Relaxed point defects in Mo3Zn2N (P4132)

Each is one defect in a periodic cell, named by the atoms that it adds and removes. Nearby atoms may have rearranged, and its site needn't be the most stable one. Unless it was free, the lattice is the bulk crystal's, which may come from another functional.

One interstitial Fe atom (FeMo48N16Zn32, net moment 2 μB), relaxed in r2SCAN with the lattice free:
97
Lattice="-6.8087 -6.7865 -6.8248 -6.7837 -6.7821 6.7954 -6.7924 6.7953 6.7998" pbc="T T T"
Zn -6.312 -6.255 -6.291
Mo -8.222 -7.077 -4.329
Mo -5.971 -5.402 -3.733
Mo -9.388 -4.791 -3.152
Mo -4.93 -3.123 -2.666
N -7.689 -5.943 -2.607
Zn -8.993 -8.941 -2.283
Zn -8.968 -2.187 -2.181
Mo -7.091 -4.299 -1.41
Zn -11.369 -5.625 -1.231
Mo -8.81 -6.458 -0.881
N -5.958 -2.595 -0.892
N -12.694 -9.328 -0.837
Zn -9.71 -3.861 -0.482
Mo -10.946 -8.237 -0.339
Mo -11.073 -1.363 -0.311
Mo -4.376 -1.381 -0.245
Mo -7.582 -1.981 0.296
Zn -13.08 -6.379 0.524
Zn -6.302 0.461 0.452
Mo -12.179 -3.716 0.801
N -9.324 -0.881 0.812
N -2.569 -0.867 0.798
Mo -12.19 -10.423 0.915
N -9.336 -7.582 0.873
Mo -5.4 -3.68 0.88
Zn -14.809 -4.618 1.238
Zn -8 -4.62 1.219
Mo -10.451 -5.889 1.402
Mo -10.477 0.811 1.42
Mo -3.712 0.862 1.381
Mo -9.881 -9.322 1.998
Mo -9.887 -2.537 1.982
Mo -3.079 -2.544 1.954
Zn -12.38 -8.022 2.161
Zn -12.354 -1.216 2.158
Zn -5.588 -1.202 2.212
Mo -15 -7.099 2.546
N -11.055 -4.196 2.548
Mo -8.194 -0.315 2.529
Mo -8.214 -7.151 2.615
N -10.999 2.499 2.555
Zn -14.121 -9.713 2.882
Zn -14.047 -2.892 2.89
Zn -7.269 -2.923 2.919
Mo -12.742 -5.355 3.078
Mo -5.918 -5.385 3.099
Mo -5.979 1.445 3.082
Mo -9.227 2.08 3.636
Mo -16.119 -4.772 3.66
Mo -9.348 -4.774 3.684
Zn -10.787 -7.134 3.818
Zn -17.433 -7.251 3.863
Zn -10.652 -0.457 3.872
Zn -3.874 -0.465 3.85
N -14.438 -5.933 4.219
N -7.66 -5.899 4.241
Mo -4.806 -3.067 4.211
N -7.644 0.81 4.226
Mo -11.573 -3.101 4.291
Mo -4.725 3.645 4.34
Fe -7.332 4.2 4.433
Zn -8.955 -2.161 4.605
Zn -9.443 -8.818 4.669
Mo -13.317 -7.643 4.774
Mo -6.48 -0.86 4.842
Mo -13.279 -0.783 4.775
Mo -13.889 -4.22 5.333
Mo -7.037 -4.222 5.402
Zn -18.147 -5.491 5.58
Zn -11.408 -5.549 5.567
Zn -11.398 1.243 5.565
Mo -6.967 2.246 5.571
Mo -15.586 -6.511 5.907
N -12.758 -2.488 5.912
N -5.959 4.241 5.925
Mo -8.781 -6.469 5.954
Mo -8.782 0.295 5.971
Zn -9.658 -3.862 6.293
Zn -16.502 -3.84 6.274
Zn -9.658 2.917 6.305
Mo -10.993 -1.399 6.476
Mo -14.552 -1.939 6.891
Mo -7.656 -2.01 7.079
Mo -7.572 4.826 7.122
Zn -13.104 0.467 7.276
Mo -12.107 -3.71 7.481
N -9.33 -0.849 7.663
Zn -14.851 -4.764 7.847
Zn -8.019 -4.606 8.013
Mo -10.48 0.85 8.201
Mo -9.923 -2.539 8.811
Zn -12.364 -1.213 9.028
Zn -14.029 -3.029 9.102
N -11.089 -4.202 9.322
N -11.018 2.553 9.345
Mo -13.145 -0.557 11.726
